Relaxed surfaces of BeO (F-43m)

Miller indices refer to the conventional cell with roughly a = 3.8 Å. A slab's termination, or an adsorbate's site, needn't be the most stable one. Unless it was free, the lattice is the bulk crystal's, which may come from another functional.

A (110) slab (12 Be and 12 O atoms), relaxed in r2SCAN:
24
Lattice="2.6841 0 0 0 3.796 0 0 0 28.1828" pbc="T T F"
O 1.342 0.884 6.733
Be 0 0.18 6.911
Be 1.342 1.898 7.998
O 0 2.829 8.033
O 1.342 0.939 9.393
Be 0 3.786 9.408
Be 1.342 1.884 10.731
O 0 2.834 10.735
O 1.342 0.937 12.078
Be 0 3.784 12.079
Be 1.342 1.886 13.42
O 0 2.835 13.42
O 1.342 0.937 14.763
Be 0 3.784 14.763
Be 1.342 1.886 16.104
O 0 2.835 16.105
O 1.342 0.936 17.447
Be 0 3.782 17.452
Be 1.342 1.888 18.775
O 0 2.837 18.79
O 1.342 0.931 20.15
Be 0 0 20.185
Be 1.342 2.078 21.272
O 0 2.782 21.45
